Relaxed structures: I41md TaAs(101) on Ibam SiSe2(010)

7 cells of TaAs(101) on 4 of SiSe2(010), with [10-1] along [100]; the film is strained by −1.2% and −2.7% in the plane and +1.6% along its normal. The learned potential PET-MAD placed the film on the substrate, for up to three pairs of terminations. DFT then relaxed up to 6 Å on each side of the interface, with the rest of the substrate held and the rest of the film rigid, and the same atoms of each slab alone.

The interface (56 As, 64 Se, 32 Si and 56 Ta atoms), relaxed in r2SCAN+rVV10:
208
Lattice="0 12.0155 0 -11.7015 -6.0077 0 0 0 46.08" pbc="T T F"
Se -8.777 -4.237 7.095
Se -5.853 -1.741 7.105
Se -8.777 1.771 7.095
Se -2.926 1.771 7.095
Se -5.853 4.267 7.105
Se -0.002 4.267 7.105
Se -2.926 7.778 7.095
Se -0.002 10.275 7.105
Si -10.242 -2.994 8.322
Si -7.315 -2.994 8.325
Si -10.242 3.014 8.322
Si -7.315 3.014 8.325
Si -4.391 3.014 8.322
Si -1.464 3.014 8.325
Si -4.391 9.021 8.322
Si -1.464 9.022 8.325
Se -8.78 -1.73 9.534
Se -5.851 1.739 9.525
Se 0 1.739 9.525
Se -8.78 4.278 9.534
Se -2.929 4.278 9.534
Se -5.851 7.747 9.525
Se 0 7.747 9.525
Se -2.929 10.286 9.534
Se -5.851 -1.283 11.988
Se -8.776 1.283 11.988
Se -2.925 1.283 11.988
Se -5.851 4.725 11.988
Se 0 4.725 11.988
Se -8.776 7.29 11.988
Se -2.925 7.29 11.988
Se 0 10.733 11.988
Si -10.239 0 13.185
Si -7.314 0 13.185
Si -4.388 0 13.185
Si -1.463 0 13.185
Si -10.239 6.008 13.185
Si -7.314 6.008 13.185
Si -4.388 6.008 13.185
Si -1.463 6.008 13.185
Se -8.776 -1.283 14.381
Se -2.925 -1.283 14.381
Se -5.851 1.283 14.381
Se 0 1.283 14.381
Se -8.776 4.725 14.381
Se -2.925 4.725 14.381
Se -5.851 7.29 14.381
Se 0 7.29 14.381
Se -8.776 -4.287 16.809
Se -5.851 -1.721 16.809
Se -8.776 1.721 16.809
Se -2.925 1.721 16.809
Se -5.851 4.287 16.809
Se 0 4.287 16.809
Se -2.925 7.729 16.809
Se 0 10.294 16.809
Si -10.239 -3.004 18.005
Si -7.314 -3.004 18.005
Si -10.239 3.004 18.005
Si -7.314 3.004 18.005
Si -4.388 3.004 18.005
Si -1.463 3.004 18.005
Si -4.388 9.012 18.005
Si -1.463 9.012 18.005
Se -8.776 -1.721 19.202
Se -5.851 1.721 19.202
Se 0 1.721 19.202
Se -8.776 4.286 19.202
Se -2.925 4.287 19.202
Se -5.851 7.729 19.202
Se 0 7.729 19.202
Se -2.925 10.294 19.202
Se -2.925 7.037 21.226
Se -2.928 1.064 21.545
Se -11.395 -1.145 21.63
Se -6.156 4.867 21.618
Se -8.566 -4.334 21.771
Se -8.997 1.677 21.779
Se -6.114 -0.985 22.24
Se -11.444 5.018 22.234
Si -4.305 5.774 22.536
Si -1.549 5.772 22.538
Si -10.468 0.427 23.045
Si -7.092 6.431 23.037
Si -4.493 0.42 23.124
Si -1.369 0.406 23.127
Si -7.532 0.58 23.16
Si -10.028 6.585 23.156
Se -2.928 4.272 23.499
Se -5.162 7.314 24.035
Se -0.699 7.315 24.038
Se -11.589 -4.094 24.158
Se -5.974 1.925 24.156
Se -9.027 -0.241 24.794
Se -2.94 -0.243 24.805
Se -8.533 5.765 24.787
As -6.32 -2.781 26.348
As -9.637 -2.855 26.394
As -11.239 3.224 26.357
As -7.921 3.157 26.394
As -4.526 3.269 26.396
As -1.328 3.262 26.403
As -2.923 9.085 26.445
Ta -9.559 1.288 26.92
Ta -2.932 1.278 26.915
Ta -8.004 7.292 26.916
Ta -4.666 7.27 26.879
Ta -1.19 7.258 26.878
Ta -11.358 -4.691 26.977
Ta -6.2 1.323 26.978
Ta -11.289 -1.427 27.732
Ta -4.614 -1.415 27.723
Ta -6.269 4.579 27.732
Ta -1.243 10.602 27.721
Ta -7.939 -1.413 27.761
Ta -9.618 4.595 27.766
Ta -2.927 4.657 27.783
As -11.271 0.93 28.83
As -7.919 0.931 28.847
As -9.639 6.939 28.848
As -6.29 6.938 28.827
As -2.928 6.977 28.815
As -4.573 0.923 28.865
As -1.285 0.924 28.864
As -9.618 -1.824 29.689
As -6.264 -1.825 29.684
As -11.295 4.184 29.686
As -7.939 4.183 29.69
As -4.601 4.195 29.693
As -1.254 4.194 29.693
As -2.928 10.191 29.674
Ta -11.294 -3.689 30.272
Ta -7.944 -3.692 30.271
Ta -9.613 2.315 30.27
Ta -6.263 2.319 30.272
Ta -2.928 2.324 30.294
Ta -4.601 8.321 30.265
Ta -1.256 8.322 30.267
Ta -11.284 -0.413 31.083
Ta -7.942 -0.421 31.08
Ta -4.596 -0.423 31.09
Ta -1.26 -0.423 31.09
Ta -9.614 5.587 31.081
Ta -6.273 5.595 31.081
Ta -2.927 5.599 31.07
As -9.614 -4.092 32.227
As -11.286 1.916 32.227
As -7.943 1.916 32.227
As -4.599 1.916 32.227
As -1.256 1.916 32.227
As -6.271 7.924 32.227
As -2.928 7.924 32.227
As -9.614 -0.85 33.037
As -6.27 -0.85 33.037
As -2.927 -0.85 33.037
As -11.285 5.158 33.037
As -7.942 5.158 33.037
As -4.599 5.158 33.037
As -1.255 5.157 33.037
Ta -11.285 -2.708 33.614
Ta -7.942 -2.708 33.614
Ta -9.613 3.3 33.614
Ta -6.27 3.3 33.614
Ta -2.927 3.3 33.614
Ta -4.598 9.308 33.614
Ta -1.255 9.308 33.614
Ta -11.286 0.545 34.444
Ta -7.943 0.545 34.444
Ta -4.599 0.545 34.444
Ta -1.256 0.545 34.444
Ta -9.614 6.553 34.444
Ta -6.271 6.553 34.444
Ta -2.928 6.553 34.444
As -9.615 -3.108 35.522
As -6.272 -3.108 35.522
As -11.287 2.9 35.522
As -7.943 2.9 35.522
As -4.6 2.9 35.522
As -1.257 2.9 35.522
As -2.928 8.907 35.522
As -9.613 0.135 36.45
As -6.269 0.135 36.45
As -2.926 0.135 36.45
As -11.284 6.143 36.45
As -7.941 6.143 36.45
As -4.598 6.143 36.45
As -1.254 6.143 36.45
Ta -11.287 -1.792 37.012
Ta -7.943 -1.792 37.012
Ta -4.6 -1.792 37.012
Ta -9.615 4.215 37.012
Ta -6.272 4.215 37.012
Ta -2.928 4.215 37.012
Ta -1.257 10.223 37.012
Ta -9.611 -4.3 37.697
Ta -11.283 1.708 37.697
Ta -7.94 1.708 37.697
Ta -4.597 1.708 37.697
Ta -1.253 1.708 37.697
Ta -6.268 7.716 37.697
Ta -2.925 7.716 37.697
As -9.636 -2.197 39.021
As -6.293 -2.197 39.021
As -11.308 3.811 39.021
As -7.964 3.811 39.021
As -4.621 3.811 39.021
As -1.278 3.811 39.021
As -2.949 9.819 39.021

The strained slab of I41md TaAs(101) alone (56 As and 56 Ta atoms), relaxed in r2SCAN+rVV10:
112
Lattice="0 12.0155 0 -11.7015 -6.0077 0 0 0 25.92" pbc="T T F"
As -9.612 -2.756 6.603
As -6.269 -2.755 6.602
As -11.283 3.252 6.603
As -7.941 3.253 6.602
As -4.597 3.253 6.601
As -1.253 3.253 6.602
As -2.925 9.26 6.602
Ta -11.285 -4.578 7.34
Ta -9.613 1.429 7.34
Ta -6.27 1.43 7.34
Ta -2.926 1.431 7.341
Ta -7.942 7.437 7.34
Ta -4.598 7.438 7.34
Ta -1.255 7.437 7.34
Ta -11.286 -1.325 7.982
Ta -7.943 -1.325 7.982
Ta -4.6 -1.326 7.982
Ta -9.615 4.683 7.982
Ta -6.272 4.683 7.982
Ta -2.928 4.683 7.982
Ta -1.257 10.691 7.982
As -11.285 0.971 9.191
As -7.942 0.971 9.191
As -4.598 0.971 9.19
As -1.255 0.971 9.191
As -9.614 6.979 9.191
As -6.27 6.979 9.191
As -2.927 6.979 9.19
As -9.614 -1.769 9.951
As -6.271 -1.769 9.951
As -11.285 4.238 9.951
As -7.942 4.238 9.951
As -4.599 4.238 9.951
As -1.255 4.238 9.951
As -2.927 10.246 9.951
Ta -11.285 -3.64 10.579
Ta -7.942 -3.64 10.579
Ta -9.613 2.368 10.579
Ta -6.27 2.368 10.578
Ta -2.927 2.368 10.578
Ta -4.598 8.376 10.578
Ta -1.255 8.376 10.579
Ta -11.285 -0.388 11.388
Ta -7.942 -0.388 11.388
Ta -4.598 -0.388 11.387
Ta -1.255 -0.388 11.388
Ta -9.613 5.62 11.387
Ta -6.27 5.62 11.388
Ta -2.927 5.62 11.387
As -9.614 -4.06 12.533
As -11.285 1.948 12.533
As -7.942 1.948 12.533
As -4.599 1.948 12.533
As -1.255 1.948 12.533
As -6.27 7.956 12.533
As -2.927 7.956 12.533
As -9.613 -0.818 13.344
As -6.269 -0.818 13.344
As -2.926 -0.818 13.344
As -11.284 5.189 13.344
As -7.941 5.189 13.344
As -4.598 5.189 13.344
As -1.254 5.189 13.344
Ta -11.284 -2.676 13.921
Ta -7.941 -2.676 13.921
Ta -9.613 3.332 13.921
Ta -6.269 3.332 13.921
Ta -2.926 3.332 13.921
Ta -4.598 9.34 13.921
Ta -1.254 9.34 13.921
Ta -11.285 0.577 14.751
Ta -7.942 0.577 14.751
Ta -4.598 0.577 14.751
Ta -1.255 0.577 14.751
Ta -9.614 6.585 14.751
Ta -6.27 6.585 14.751
Ta -2.927 6.585 14.751
As -9.614 -3.076 15.828
As -6.271 -3.076 15.828
As -11.286 2.931 15.828
As -7.942 2.931 15.828
As -4.599 2.931 15.828
As -1.256 2.931 15.828
As -2.927 8.939 15.828
As -9.612 0.167 16.757
As -6.269 0.167 16.757
As -2.925 0.167 16.757
As -11.283 6.175 16.757
As -7.94 6.175 16.757
As -4.597 6.175 16.757
As -1.254 6.175 16.757
Ta -11.286 -1.76 17.319
Ta -7.942 -1.76 17.319
Ta -4.599 -1.76 17.319
Ta -9.614 4.247 17.319
Ta -6.271 4.247 17.319
Ta -2.928 4.247 17.319
Ta -1.256 10.255 17.319
Ta -9.611 -4.268 18.003
Ta -11.282 1.74 18.003
Ta -7.939 1.74 18.003
Ta -4.596 1.74 18.003
Ta -1.252 1.74 18.003
Ta -6.267 7.748 18.003
Ta -2.924 7.747 18.003
As -9.635 -2.165 19.328
As -6.292 -2.165 19.328
As -11.307 3.843 19.328
As -7.964 3.843 19.328
As -4.62 3.843 19.328
As -1.277 3.843 19.328
As -2.949 9.85 19.328

The interface (56 As, 64 Se, 32 Si and 56 Ta atoms), relaxed in r2SCAN+rVV10:
208
Lattice="0 12.0155 0 -11.7015 -6.0077 0 0 0 44.8" pbc="T T F"
Se -8.777 -4.237 6.536
Se -5.853 -1.741 6.546
Se -8.777 1.771 6.536
Se -2.926 1.771 6.536
Se -5.853 4.267 6.546
Se -0.002 4.267 6.546
Se -2.926 7.778 6.536
Se -0.002 10.275 6.546
Si -10.242 -2.994 7.763
Si -7.315 -2.994 7.766
Si -10.242 3.014 7.763
Si -7.315 3.014 7.766
Si -4.391 3.014 7.763
Si -1.464 3.014 7.766
Si -4.391 9.021 7.763
Si -1.464 9.022 7.766
Se -8.78 -1.73 8.975
Se -5.851 1.739 8.967
Se 0 1.739 8.967
Se -8.78 4.278 8.975
Se -2.929 4.278 8.975
Se -5.851 7.747 8.967
Se 0 7.747 8.967
Se -2.929 10.286 8.975
Se -5.851 -1.283 11.43
Se -8.776 1.283 11.43
Se -2.925 1.283 11.43
Se -5.851 4.725 11.43
Se 0 4.725 11.43
Se -8.776 7.29 11.43
Se -2.925 7.29 11.43
Se 0 10.733 11.43
Si -10.239 0 12.626
Si -7.314 0 12.626
Si -4.388 0 12.626
Si -1.463 0 12.626
Si -10.239 6.008 12.626
Si -7.314 6.008 12.626
Si -4.388 6.008 12.626
Si -1.463 6.008 12.626
Se -8.776 -1.283 13.822
Se -2.925 -1.283 13.822
Se -5.851 1.283 13.822
Se 0 1.283 13.822
Se -8.776 4.725 13.822
Se -2.925 4.725 13.822
Se -5.851 7.29 13.822
Se 0 7.29 13.822
Se -8.776 -4.287 16.25
Se -5.851 -1.721 16.25
Se -8.776 1.721 16.25
Se -2.925 1.721 16.25
Se -5.851 4.287 16.25
Se 0 4.287 16.25
Se -2.925 7.729 16.25
Se 0 10.294 16.25
Si -10.239 -3.004 17.447
Si -7.314 -3.004 17.447
Si -10.239 3.004 17.447
Si -7.314 3.004 17.447
Si -4.388 3.004 17.447
Si -1.463 3.004 17.447
Si -4.388 9.012 17.447
Si -1.463 9.012 17.447
Se -8.776 -1.721 18.643
Se -5.851 1.721 18.643
Se 0 1.721 18.643
Se -8.776 4.286 18.643
Se -2.925 4.287 18.643
Se -5.851 7.729 18.643
Se 0 7.729 18.643
Se -2.925 10.294 18.643
Se -5.854 -1.369 20.992
Se -8.738 1.237 21.015
Se -2.962 1.233 21.024
Se -11.677 4.715 20.983
Se -0.03 4.72 20.979
Se -5.85 4.767 20.982
Se -8.802 7.341 20.984
Se -2.909 7.348 20.977
Si -7.323 -0.104 22.207
Si -4.384 -0.108 22.208
Si -10.24 -0.035 22.173
Si -1.466 -0.045 22.184
Si -10.236 6.025 22.182
Si -1.468 6.038 22.172
Si -7.314 6.067 22.159
Si -4.39 6.072 22.159
Se -8.827 -1.329 23.408
Se -2.887 -1.338 23.413
Se -0.028 1.233 23.408
Se -11.675 1.258 23.383
Se -8.744 4.782 23.376
Se -2.952 4.795 23.375
Se -5.855 7.342 23.363
Se -5.853 1.086 23.479
As -10.871 -3.157 26.229
As -7.567 -3.2 26.215
As -9.269 2.801 26.215
As -2.54 2.804 26.219
As -5.907 2.875 26.243
As -4.231 8.818 26.211
As -0.934 8.845 26.228
As -7.541 0.167 26.937
As -4.216 0.169 26.934
As -9.233 6.17 26.946
As -10.892 0.167 26.957
As -0.867 0.162 26.958
As -5.879 6.166 26.967
As -2.527 6.171 26.951
Ta -5.872 -1.726 27.634
Ta -10.895 4.279 27.637
Ta -4.192 4.287 27.648
Ta -0.854 4.281 27.64
Ta -9.205 -1.704 27.658
Ta -7.56 4.292 27.655
Ta -2.541 10.313 27.662
Ta -10.903 -4.456 28.397
Ta -9.223 1.544 28.415
Ta -2.538 1.544 28.414
Ta -5.881 1.551 28.392
Ta -7.551 7.553 28.409
Ta -4.212 7.554 28.408
Ta -0.861 7.557 28.406
As -10.892 -2.144 29.591
As -7.543 -2.145 29.59
As -4.213 -2.145 29.591
As -9.229 3.862 29.59
As -5.878 3.863 29.59
As -2.53 3.862 29.589
As -0.863 9.872 29.592
As -10.893 1.107 30.4
As -7.548 1.11 30.395
As -4.209 1.111 30.395
As -0.864 1.109 30.398
As -9.225 7.118 30.392
As -5.879 7.113 30.399
As -2.534 7.116 30.394
Ta -9.219 -0.753 31.01
Ta -5.879 -0.75 31.013
Ta -2.538 -0.752 31.01
Ta -10.893 5.257 31.013
Ta -7.555 5.254 31.01
Ta -4.204 5.255 31.011
Ta -0.865 5.255 31.013
Ta -10.894 -3.507 31.822
Ta -7.551 -3.507 31.822
Ta -9.223 2.501 31.822
Ta -5.879 2.501 31.822
Ta -2.536 2.501 31.822
Ta -4.207 8.508 31.822
Ta -0.864 8.508 31.822
As -10.895 -1.182 32.956
As -7.551 -1.182 32.956
As -4.208 -1.182 32.956
As -9.223 4.826 32.956
As -5.88 4.826 32.956
As -2.536 4.826 32.956
As -0.865 10.834 32.956
As -9.222 -3.86 33.781
As -10.894 2.148 33.781
As -7.55 2.148 33.781
As -4.207 2.148 33.781
As -0.864 2.148 33.781
As -5.879 8.155 33.781
As -2.535 8.155 33.781
Ta -9.222 0.253 34.28
Ta -5.878 0.253 34.28
Ta -2.535 0.253 34.28
Ta -10.893 6.261 34.28
Ta -7.55 6.261 34.28
Ta -4.207 6.261 34.28
Ta -0.863 6.261 34.28
Ta -10.894 -2.506 35.235
Ta -7.551 -2.506 35.235
Ta -9.223 3.502 35.235
Ta -5.879 3.502 35.235
Ta -2.536 3.502 35.235
Ta -4.208 9.51 35.235
Ta -0.865 9.51 35.235
As -10.893 -0.095 36.141
As -7.55 -0.095 36.141
As -4.207 -0.095 36.141
As -0.864 -0.095 36.141
As -9.222 5.913 36.141
As -5.878 5.913 36.141
As -2.535 5.912 36.141
As -9.222 -2.893 37.327
As -5.879 -2.893 37.327
As -10.894 3.115 37.327
As -7.551 3.115 37.327
As -4.207 3.115 37.327
As -0.864 3.115 37.327
As -2.536 9.123 37.327
Ta -10.895 -4.936 37.688
Ta -9.223 1.071 37.688
Ta -5.88 1.071 37.688
Ta -2.536 1.071 37.688
Ta -7.551 7.079 37.688
Ta -4.208 7.079 37.688
Ta -0.865 7.079 37.688
Ta -10.896 -1.098 38.356
Ta -7.553 -1.098 38.356
Ta -4.209 -1.098 38.356
Ta -9.224 4.91 38.356
Ta -5.881 4.91 38.356
Ta -2.538 4.91 38.356
Ta -0.866 10.917 38.356

The strained slab of I41md TaAs(101) alone (56 As and 56 Ta atoms), relaxed in r2SCAN+rVV10:
112
Lattice="0 12.0155 0 -11.7015 -6.0077 0 0 0 25.6" pbc="T T F"
As -10.929 -3.208 6.734
As -7.585 -3.208 6.734
As -9.257 2.799 6.734
As -5.914 2.799 6.734
As -2.571 2.799 6.734
As -4.242 8.807 6.734
As -0.899 8.807 6.734
As -10.895 0.156 7.472
As -7.552 0.156 7.472
As -4.208 0.156 7.472
As -0.865 0.156 7.472
As -9.223 6.164 7.472
As -5.88 6.164 7.472
As -2.537 6.164 7.472
Ta -9.219 -1.719 8.184
Ta -5.875 -1.719 8.184
Ta -10.89 4.288 8.184
Ta -7.547 4.288 8.184
Ta -4.204 4.288 8.184
Ta -0.86 4.288 8.184
Ta -2.532 10.296 8.184
Ta -10.898 -4.46 8.943
Ta -9.226 1.548 8.943
Ta -5.883 1.548 8.943
Ta -2.539 1.547 8.943
Ta -7.554 7.555 8.943
Ta -4.211 7.555 8.943
Ta -0.868 7.555 8.943
As -10.895 -2.149 10.122
As -7.551 -2.149 10.122
As -4.208 -2.149 10.122
As -9.223 3.858 10.122
As -5.88 3.858 10.122
As -2.536 3.858 10.122
As -0.865 9.866 10.122
As -10.896 1.101 10.927
As -7.552 1.101 10.927
As -4.209 1.101 10.927
As -0.866 1.101 10.927
As -9.224 7.108 10.927
As -5.881 7.108 10.927
As -2.537 7.108 10.927
Ta -9.224 -0.761 11.543
Ta -5.881 -0.761 11.543
Ta -2.538 -0.761 11.543
Ta -10.896 5.247 11.543
Ta -7.553 5.247 11.543
Ta -4.209 5.247 11.543
Ta -0.866 5.247 11.543
Ta -10.896 -3.515 12.353
Ta -7.553 -3.515 12.353
Ta -9.224 2.493 12.353
Ta -5.881 2.493 12.353
Ta -2.538 2.493 12.353
Ta -4.209 8.501 12.353
Ta -0.866 8.501 12.353
As -10.896 -1.189 13.487
As -7.553 -1.189 13.487
As -4.21 -1.189 13.487
As -9.225 4.818 13.487
As -5.882 4.818 13.487
As -2.538 4.818 13.487
As -0.867 10.826 13.487
As -9.224 -3.868 14.312
As -10.896 2.14 14.312
As -7.552 2.14 14.312
As -4.209 2.14 14.312
As -0.866 2.14 14.312
As -5.881 8.148 14.312
As -2.537 8.148 14.312
Ta -9.223 0.245 14.811
Ta -5.88 0.245 14.811
Ta -2.537 0.245 14.811
Ta -10.895 6.253 14.811
Ta -7.552 6.253 14.811
Ta -4.208 6.253 14.811
Ta -0.865 6.253 14.811
Ta -10.896 -2.513 15.766
Ta -7.553 -2.513 15.766
Ta -9.225 3.495 15.766
Ta -5.881 3.495 15.766
Ta -2.538 3.495 15.766
Ta -4.21 9.502 15.766
Ta -0.867 9.502 15.766
As -10.895 -0.103 16.672
As -7.552 -0.103 16.672
As -4.209 -0.103 16.672
As -0.865 -0.103 16.672
As -9.224 5.905 16.672
As -5.88 5.905 16.672
As -2.537 5.905 16.672
As -9.224 -2.9 17.858
As -5.881 -2.9 17.858
As -10.896 3.107 17.858
As -7.552 3.107 17.858
As -4.209 3.107 17.858
As -0.866 3.107 17.858
As -2.538 9.115 17.858
Ta -10.896 -4.944 18.219
Ta -9.225 1.064 18.219
Ta -5.881 1.064 18.219
Ta -2.538 1.064 18.219
Ta -7.553 7.072 18.219
Ta -4.21 7.071 18.219
Ta -0.867 7.072 18.219
Ta -10.898 -1.106 18.887
Ta -7.555 -1.106 18.887
Ta -4.211 -1.106 18.887
Ta -9.226 4.902 18.887
Ta -5.883 4.902 18.887
Ta -2.54 4.902 18.887
Ta -0.868 10.91 18.887
